Relaxed crystal structures

GdY17Ga6O36 (Cm), relaxed in r2SCAN:
{"group": "Cm", "cell": {"a": 15.5, "b": 8.85, "c": 12.356, "beta": 109.8}, "sites": [["Gd", "2a", 0.3678, 0, 0.265], ["Y", "2a", 0.0342, 0, 0.9314], ["Y", "2a", 0.7008, 0, 0.5987], ["Y", "2a", 0.1321, 0, 0.2347], ["Y", "2a", 0.4662, 0, 0.5693], ["Y", "2a", 0.7994, 0, 0.9016], ["Y", "4b", 0.1472, 0.1934, 0.7525], ["Y", "4b", 0.4804, 0.1937, 0.0852], ["Y", "4b", 0.8136, 0.193, 0.4196], ["Y", "4b", 0.0509, 0.1931, 0.4457], ["Y", "4b", 0.384, 0.1935, 0.7784], ["Y", "4b", 0.7171, 0.193, 0.1114], ["Ga", "2a", 0.2949, 0, 0.9871], ["Ga", "2a", 0.629, 0, 0.3216], ["Ga", "2a", 0.9619, 0, 0.6549], ["Ga", "2a", 0.2571, 0, 0.5642], ["Ga", "2a", 0.5906, 0, 0.8969], ["Ga", "2a", 0.9237, 0, 0.2308], ["O", "2a", 0.1753, 0, 0.8901], ["O", "2a", 0.5102, 0, 0.2228], ["O", "2a", 0.8423, 0, 0.5575], ["O", "2a", 0.1524, 0, 0.4372], ["O", "2a", 0.4856, 0, 0.7703], ["O", "2a", 0.819, 0, 0.1039], ["O", "2a", 0.3942, 0, 0.9335], ["O", "2a", 0.7278, 0, 0.2675], ["O", "2a", 0.0607, 0, 0.6004], ["O", "2a", 0.2539, 0, 0.714], ["O", "2a", 0.5876, 0, 0.0468], ["O", "2a", 0.9208, 0, 0.3808], ["O", "4b", 0.3301, 0.1588, 0.0921], ["O", "4b", 0.6641, 0.1573, 0.4282], ["O", "4b", 0.9975, 0.1575, 0.761], ["O", "4b", 0.3398, 0.1575, 0.5764], ["O", "4b", 0.6733, 0.1574, 0.9091], ["O", "4b", 0.0064, 0.1577, 0.2427], ["O", "4b", 0.0969, 0.1602, 0.0801], ["O", "4b", 0.4305, 0.1617, 0.4157], ["O", "4b", 0.7637, 0.1603, 0.7471], ["O", "4b", 0.2517, 0.1618, 0.2691], ["O", "4b", 0.5862, 0.1603, 0.6027], ["O", "4b", 0.9194, 0.1602, 0.9354]]}

EuY17Ga5SiO36 (Cm), relaxed in r2SCAN:
{"group": "Cm", "cell": {"a": 15.514, "b": 8.849, "c": 12.408, "beta": 109.94}, "sites": [["Eu", "2a", 0.3713, 0, 0.2672], ["Y", "2a", 0.0333, 0, 0.9322], ["Y", "2a", 0.7008, 0, 0.5982], ["Y", "2a", 0.1344, 0, 0.2362], ["Y", "2a", 0.4659, 0, 0.5701], ["Y", "2a", 0.7989, 0, 0.9018], ["Y", "4b", 0.1492, 0.1937, 0.7525], ["Y", "4b", 0.4813, 0.1955, 0.0863], ["Y", "4b", 0.8137, 0.1931, 0.4198], ["Y", "4b", 0.051, 0.1937, 0.4471], ["Y", "4b", 0.3837, 0.1965, 0.776], ["Y", "4b", 0.7156, 0.1927, 0.1114], ["Si", "2a", 0.2984, 0, 0.9904], ["Ga", "2a", 0.6302, 0, 0.3213], ["Ga", "2a", 0.9633, 0, 0.6553], ["Ga", "2a", 0.2566, 0, 0.5642], ["Ga", "2a", 0.5902, 0, 0.8952], ["Ga", "2a", 0.9234, 0, 0.2322], ["O", "2a", 0.1924, 0, 0.9004], ["O", "2a", 0.514, 0, 0.2173], ["O", "2a", 0.8435, 0, 0.5595], ["O", "2a", 0.1522, 0, 0.4368], ["O", "2a", 0.4825, 0, 0.7731], ["O", "2a", 0.819, 0, 0.1036], ["O", "2a", 0.3823, 0, 0.9356], ["O", "2a", 0.7281, 0, 0.266], ["O", "2a", 0.0626, 0, 0.6029], ["O", "2a", 0.2536, 0, 0.7136], ["O", "2a", 0.5846, 0, 0.0431], ["O", "2a", 0.9219, 0, 0.3817], ["O", "4b", 0.3211, 0.1496, 0.0737], ["O", "4b", 0.6635, 0.156, 0.4289], ["O", "4b", 1.0003, 0.156, 0.7635], ["O", "4b", 0.3389, 0.1582, 0.5782], ["O", "4b", 0.6724, 0.1573, 0.9078], ["O", "4b", 0.0048, 0.159, 0.2418], ["O", "4b", 0.096, 0.1599, 0.079], ["O", "4b", 0.4317, 0.1668, 0.4243], ["O", "4b", 0.7644, 0.1593, 0.748], ["O", "4b", 0.2486, 0.1688, 0.2678], ["O", "4b", 0.5881, 0.1601, 0.6055], ["O", "4b", 0.9197, 0.16, 0.935]]}

GdY17Ga6O36 (Cm), relaxed in PBE0:
{"group": "Cm", "cell": {"a": 15.482, "b": 8.838, "c": 12.35, "beta": 109.88}, "sites": [["Gd", "2a", 0.3678, 0, 0.2651], ["Y", "2a", 0.0341, 0, 0.9315], ["Y", "2a", 0.7007, 0, 0.5988], ["Y", "2a", 0.1321, 0, 0.2345], ["Y", "2a", 0.4662, 0, 0.5693], ["Y", "2a", 0.7994, 0, 0.9014], ["Y", "4b", 0.147, 0.1937, 0.7524], ["Y", "4b", 0.4802, 0.194, 0.0851], ["Y", "4b", 0.8134, 0.1932, 0.4196], ["Y", "4b", 0.0508, 0.1933, 0.4456], ["Y", "4b", 0.3839, 0.1938, 0.7782], ["Y", "4b", 0.7169, 0.1932, 0.1112], ["Ga", "2a", 0.2951, 0, 0.9872], ["Ga", "2a", 0.6291, 0, 0.322], ["Ga", "2a", 0.962, 0, 0.6552], ["Ga", "2a", 0.2573, 0, 0.5643], ["Ga", "2a", 0.5908, 0, 0.8969], ["Ga", "2a", 0.924, 0, 0.2309], ["O", "2a", 0.1755, 0, 0.8895], ["O", "2a", 0.5105, 0, 0.2221], ["O", "2a", 0.8425, 0, 0.5569], ["O", "2a", 0.152, 0, 0.4377], ["O", "2a", 0.4853, 0, 0.7708], ["O", "2a", 0.8187, 0, 0.1044], ["O", "2a", 0.3944, 0, 0.9342], ["O", "2a", 0.728, 0, 0.2684], ["O", "2a", 0.0608, 0, 0.6012], ["O", "2a", 0.2544, 0, 0.7141], ["O", "2a", 0.5883, 0, 0.0468], ["O", "2a", 0.9214, 0, 0.3808], ["O", "4b", 0.33, 0.1587, 0.0924], ["O", "4b", 0.664, 0.157, 0.4287], ["O", "4b", 0.9975, 0.1573, 0.7615], ["O", "4b", 0.34, 0.1573, 0.5764], ["O", "4b", 0.6736, 0.1572, 0.909], ["O", "4b", 0.0067, 0.1576, 0.2426], ["O", "4b", 0.0967, 0.1602, 0.0801], ["O", "4b", 0.4304, 0.162, 0.416], ["O", "4b", 0.7636, 0.1604, 0.7471], ["O", "4b", 0.2516, 0.162, 0.2689], ["O", "4b", 0.5861, 0.1604, 0.6027], ["O", "4b", 0.9193, 0.1602, 0.9352]]}

Y17Ga6CmO36 (Cm), relaxed in r2SCAN:
{"group": "Cm", "cell": {"a": 15.516, "b": 8.854, "c": 12.378, "beta": 109.83}, "sites": [["Cm", "2a", 0.3683, 0, 0.2648], ["Y", "2a", 0.0343, 0, 0.931], ["Y", "2a", 0.7009, 0, 0.5989], ["Y", "2a", 0.1316, 0, 0.2344], ["Y", "2a", 0.4665, 0, 0.5705], ["Y", "2a", 0.7995, 0, 0.9016], ["Y", "4b", 0.1473, 0.1935, 0.7525], ["Y", "4b", 0.4804, 0.1941, 0.0846], ["Y", "4b", 0.8135, 0.1925, 0.4202], ["Y", "4b", 0.0511, 0.1928, 0.4462], ["Y", "4b", 0.384, 0.1937, 0.7783], ["Y", "4b", 0.7167, 0.1926, 0.1108], ["Ga", "2a", 0.2948, 0, 0.9855], ["Ga", "2a", 0.6298, 0, 0.3217], ["Ga", "2a", 0.9621, 0, 0.6548], ["Ga", "2a", 0.2571, 0, 0.5645], ["Ga", "2a", 0.5906, 0, 0.8964], ["Ga", "2a", 0.9236, 0, 0.2311], ["O", "2a", 0.1751, 0, 0.8893], ["O", "2a", 0.5119, 0, 0.2211], ["O", "2a", 0.8425, 0, 0.5577], ["O", "2a", 0.1524, 0, 0.4373], ["O", "2a", 0.4856, 0, 0.7703], ["O", "2a", 0.819, 0, 0.104], ["O", "2a", 0.3946, 0, 0.933], ["O", "2a", 0.7284, 0, 0.268], ["O", "2a", 0.0607, 0, 0.6003], ["O", "2a", 0.2538, 0, 0.7141], ["O", "2a", 0.5882, 0, 0.0463], ["O", "2a", 0.9211, 0, 0.381], ["O", "4b", 0.3292, 0.1604, 0.089], ["O", "4b", 0.664, 0.157, 0.4284], ["O", "4b", 0.9975, 0.1576, 0.7607], ["O", "4b", 0.3395, 0.1575, 0.5768], ["O", "4b", 0.6732, 0.1573, 0.9087], ["O", "4b", 0.0061, 0.1579, 0.2427], ["O", "4b", 0.0968, 0.1599, 0.08], ["O", "4b", 0.4308, 0.1633, 0.4182], ["O", "4b", 0.7638, 0.1603, 0.7474], ["O", "4b", 0.2509, 0.1634, 0.2691], ["O", "4b", 0.5865, 0.1602, 0.603], ["O", "4b", 0.9197, 0.1599, 0.9349]]}

GdY17FeGa5O36 (Cm), relaxed in r2SCAN:
{"group": "Cm", "cell": {"a": 15.515, "b": 8.848, "c": 12.353, "beta": 109.79}, "sites": [["Gd", "2a", 0.3682, 0, 0.2652], ["Y", "2a", 0.0339, 0, 0.9309], ["Y", "2a", 0.7007, 0, 0.5986], ["Y", "2a", 0.1322, 0, 0.2345], ["Y", "2a", 0.4662, 0, 0.5695], ["Y", "2a", 0.7993, 0, 0.9014], ["Y", "4b", 0.1469, 0.1933, 0.7526], ["Y", "4b", 0.4808, 0.1935, 0.0852], ["Y", "4b", 0.8136, 0.193, 0.4195], ["Y", "4b", 0.0509, 0.193, 0.4457], ["Y", "4b", 0.3838, 0.1938, 0.7782], ["Y", "4b", 0.7169, 0.1928, 0.1115], ["Fe", "2a", 0.2945, 0, 0.9859], ["Ga", "2a", 0.6292, 0, 0.3217], ["Ga", "2a", 0.9617, 0, 0.6544], ["Ga", "2a", 0.2571, 0, 0.5644], ["Ga", "2a", 0.5905, 0, 0.897], ["Ga", "2a", 0.9238, 0, 0.2307], ["O", "2a", 0.1721, 0, 0.8879], ["O", "2a", 0.5105, 0, 0.223], ["O", "2a", 0.8422, 0, 0.5572], ["O", "2a", 0.1525, 0, 0.4374], ["O", "2a", 0.4857, 0, 0.7704], ["O", "2a", 0.819, 0, 0.1038], ["O", "2a", 0.3966, 0, 0.9352], ["O", "2a", 0.7278, 0, 0.2674], ["O", "2a", 0.0606, 0, 0.6001], ["O", "2a", 0.2543, 0, 0.7147], ["O", "2a", 0.5886, 0, 0.0475], ["O", "2a", 0.9208, 0, 0.3806], ["O", "4b", 0.3311, 0.1589, 0.0931], ["O", "4b", 0.6641, 0.1574, 0.4281], ["O", "4b", 0.9966, 0.1579, 0.7602], ["O", "4b", 0.3397, 0.1574, 0.5764], ["O", "4b", 0.6733, 0.1574, 0.9093], ["O", "4b", 0.0067, 0.1576, 0.2428], ["O", "4b", 0.0968, 0.1603, 0.08], ["O", "4b", 0.4305, 0.1618, 0.4158], ["O", "4b", 0.7635, 0.1604, 0.747], ["O", "4b", 0.2519, 0.1617, 0.2688], ["O", "4b", 0.5861, 0.1603, 0.6026], ["O", "4b", 0.9192, 0.1604, 0.9354]]}

GdY16ScGa6O36 (Cm), relaxed in r2SCAN:
{"group": "Cm", "cell": {"a": 15.426, "b": 8.833, "c": 12.321, "beta": 109.72}, "sites": [["Gd", "2a", 0.3685, 0, 0.2659], ["Y", "2a", 0.034, 0, 0.9315], ["Y", "2a", 0.6978, 0, 0.5985], ["Y", "2a", 0.1324, 0, 0.2357], ["Sc", "2a", 0.4673, 0, 0.5644], ["Y", "2a", 0.7991, 0, 0.9001], ["Y", "4b", 0.146, 0.1942, 0.7518], ["Y", "4b", 0.4801, 0.1934, 0.0846], ["Y", "4b", 0.8146, 0.1943, 0.4215], ["Y", "4b", 0.0504, 0.1938, 0.4472], ["Y", "4b", 0.3847, 0.1921, 0.7764], ["Y", "4b", 0.717, 0.1925, 0.1114], ["Ga", "2a", 0.2949, 0, 0.9862], ["Ga", "2a", 0.6294, 0, 0.3228], ["Ga", "2a", 0.9613, 0, 0.6553], ["Ga", "2a", 0.2599, 0, 0.5632], ["Ga", "2a", 0.5898, 0, 0.8942], ["Ga", "2a", 0.9237, 0, 0.2313], ["O", "2a", 0.1752, 0, 0.889], ["O", "2a", 0.5107, 0, 0.2231], ["O", "2a", 0.8416, 0, 0.558], ["O", "2a", 0.1533, 0, 0.438], ["O", "2a", 0.486, 0, 0.7654], ["O", "2a", 0.8193, 0, 0.1036], ["O", "2a", 0.3948, 0, 0.9325], ["O", "2a", 0.7278, 0, 0.2676], ["O", "2a", 0.0605, 0, 0.6002], ["O", "2a", 0.2543, 0, 0.7124], ["O", "2a", 0.5873, 0, 0.0453], ["O", "2a", 0.9209, 0, 0.382], ["O", "4b", 0.33, 0.1587, 0.0918], ["O", "4b", 0.6642, 0.1577, 0.4303], ["O", "4b", 0.9979, 0.1565, 0.7621], ["O", "4b", 0.345, 0.1543, 0.5764], ["O", "4b", 0.6735, 0.1576, 0.9088], ["O", "4b", 0.0062, 0.1588, 0.2442], ["O", "4b", 0.0968, 0.1599, 0.0808], ["O", "4b", 0.4318, 0.1558, 0.4195], ["O", "4b", 0.7626, 0.1614, 0.7443], ["O", "4b", 0.2524, 0.1624, 0.2699], ["O", "4b", 0.5801, 0.1548, 0.6036], ["O", "4b", 0.9188, 0.1607, 0.9345]]}

Y17MnGa5HfO36 (Cm), relaxed in r2SCAN:
{"group": "Cm", "cell": {"a": 15.476, "b": 8.825, "c": 12.256, "beta": 109.63}, "sites": [["Hf", "2a", 0.3635, 0, 0.2628], ["Y", "2a", 0.0333, 0, 0.9316], ["Y", "2a", 0.7006, 0, 0.5981], ["Y", "2a", 0.1311, 0, 0.2338], ["Y", "2a", 0.4658, 0, 0.5663], ["Y", "2a", 0.7987, 0, 0.9004], ["Y", "4b", 0.1453, 0.1924, 0.7529], ["Y", "4b", 0.4803, 0.1898, 0.0871], ["Y", "4b", 0.8145, 0.1933, 0.4186], ["Y", "4b", 0.0505, 0.1932, 0.4431], ["Y", "4b", 0.3839, 0.1905, 0.7816], ["Y", "4b", 0.7199, 0.1957, 0.1122], ["Mn", "2a", 0.291, 0, 0.984], ["Ga", "2a", 0.6279, 0, 0.3218], ["Ga", "2a", 0.9605, 0, 0.6549], ["Ga", "2a", 0.2581, 0, 0.5635], ["Ga", "2a", 0.5906, 0, 0.9003], ["Ga", "2a", 0.9245, 0, 0.2292], ["O", "2a", 0.1632, 0, 0.8814], ["O", "2a", 0.5063, 0, 0.2305], ["O", "2a", 0.8413, 0, 0.5554], ["O", "2a", 0.1525, 0, 0.4376], ["O", "2a", 0.4883, 0, 0.7693], ["O", "2a", 0.8192, 0, 0.1033], ["O", "2a", 0.4035, 0, 0.9373], ["O", "2a", 0.7284, 0, 0.2689], ["O", "2a", 0.0592, 0, 0.5989], ["O", "2a", 0.2552, 0, 0.7146], ["O", "2a", 0.5917, 0, 0.0533], ["O", "2a", 0.9202, 0, 0.3801], ["O", "4b", 0.34, 0.1538, 0.116], ["O", "4b", 0.6655, 0.1595, 0.4268], ["O", "4b", 0.9942, 0.1592, 0.7599], ["O", "4b", 0.3415, 0.157, 0.5742], ["O", "4b", 0.6744, 0.1577, 0.9117], ["O", "4b", 0.0089, 0.1556, 0.2437], ["O", "4b", 0.0981, 0.1618, 0.0817], ["O", "4b", 0.4288, 0.1532, 0.4017], ["O", "4b", 0.7627, 0.1612, 0.7455], ["O", "4b", 0.2568, 0.15, 0.2708], ["O", "4b", 0.5836, 0.1608, 0.5993], ["O", "4b", 0.9179, 0.1614, 0.9382]]}

GdY17Ga6O36 (P1), relaxed in r2SCAN:
{"group": "P1", "cell": {"a": 8.927, "b": 8.856, "c": 12.351, "alpha": 90.05, "beta": 107.1, "gamma": 60.21}, "sites": [["Gd", "1a", 0.6283, 0.3785, 0.4189], ["Y", "1a", 0.0683, 0.9658, 0.9319], ["Y", "1a", 0.7353, 0.6335, 0.2646], ["Y", "1a", 0.4014, 0.2987, 0.5988], ["Y", "1a", 0.265, 0.8678, 0.2345], ["Y", "1a", 0.9324, 0.5344, 0.5685], ["Y", "1a", 0.5986, 0.2005, 0.9015], ["Y", "1a", 0.2941, 0.0462, 0.7528], ["Y", "1a", 0.2947, 0.6593, 0.7527], ["Y", "1a", 0.9611, 0.7127, 0.0856], ["Y", "1a", 0.9605, 0.3263, 0.0858], ["Y", "1a", 0.627, 0.9922, 0.4194], ["Y", "1a", 0.1022, 0.1421, 0.4454], ["Y", "1a", 0.1009, 0.7563, 0.4454], ["Y", "1a", 0.7682, 0.8093, 0.7787], ["Y", "1a", 0.7685, 0.4224, 0.7791], ["Y", "1a", 0.4345, 0.4766, 0.1109], ["Y", "1a", 0.4344, 0.0899, 0.112], ["Ga", "1a", 0.5903, 0.7053, 0.9882], ["Ga", "1a", 0.2558, 0.371, 0.3213], ["Ga", "1a", 0.924, 0.037, 0.6558], ["Ga", "1a", 0.5147, 0.7427, 0.5646], ["Ga", "1a", 0.1812, 0.4095, 0.8972], ["Ga", "1a", 0.8482, 0.0756, 0.2305], ["O", "1a", 0.3513, 0.8244, 0.8909], ["O", "1a", 0.0173, 0.4912, 0.2234], ["O", "1a", 0.6847, 0.1542, 0.5593], ["O", "1a", 0.3055, 0.8466, 0.4375], ["O", "1a", 0.9715, 0.5143, 0.7706], ["O", "1a", 0.6382, 0.1811, 0.104], ["O", "1a", 0.7879, 0.6062, 0.9337], ["O", "1a", 0.4525, 0.272, 0.266], ["O", "1a", 0.121, 0.9393, 0.6007], ["O", "1a", 0.5074, 0.7465, 0.7142], ["O", "1a", 0.1741, 0.4135, 0.0468], ["O", "1a", 0.8422, 0.0781, 0.3806], ["O", "1a", 0.6617, 0.827, 0.0945], ["O", "1a", 0.6617, 0.5119, 0.0941], ["O", "1a", 0.3252, 0.4934, 0.4279], ["O", "1a", 0.3281, 0.1779, 0.428], ["O", "1a", 0.995, 0.1595, 0.7617], ["O", "1a", 0.996, 0.8439, 0.7621], ["O", "1a", 0.6801, 0.817, 0.5763], ["O", "1a", 0.682, 0.5024, 0.5779], ["O", "1a", 0.3471, 0.4838, 0.9094], ["O", "1a", 0.3468, 0.1692, 0.9096], ["O", "1a", 0.0134, 0.1506, 0.2429], ["O", "1a", 0.0139, 0.8355, 0.2427], ["O", "1a", 0.1939, 0.0637, 0.0803], ["O", "1a", 0.1937, 0.7429, 0.08], ["O", "1a", 0.8603, 0.7306, 0.4138], ["O", "1a", 0.8629, 0.4103, 0.4131], ["O", "1a", 0.5276, 0.3965, 0.747], ["O", "1a", 0.527, 0.0758, 0.7473], ["O", "1a", 0.5049, 0.9081, 0.269], ["O", "1a", 0.505, 0.5886, 0.2674], ["O", "1a", 0.1717, 0.5746, 0.6029], ["O", "1a", 0.1718, 0.2533, 0.6027], ["O", "1a", 0.8384, 0.241, 0.936], ["O", "1a", 0.8384, 0.9204, 0.9358]]}
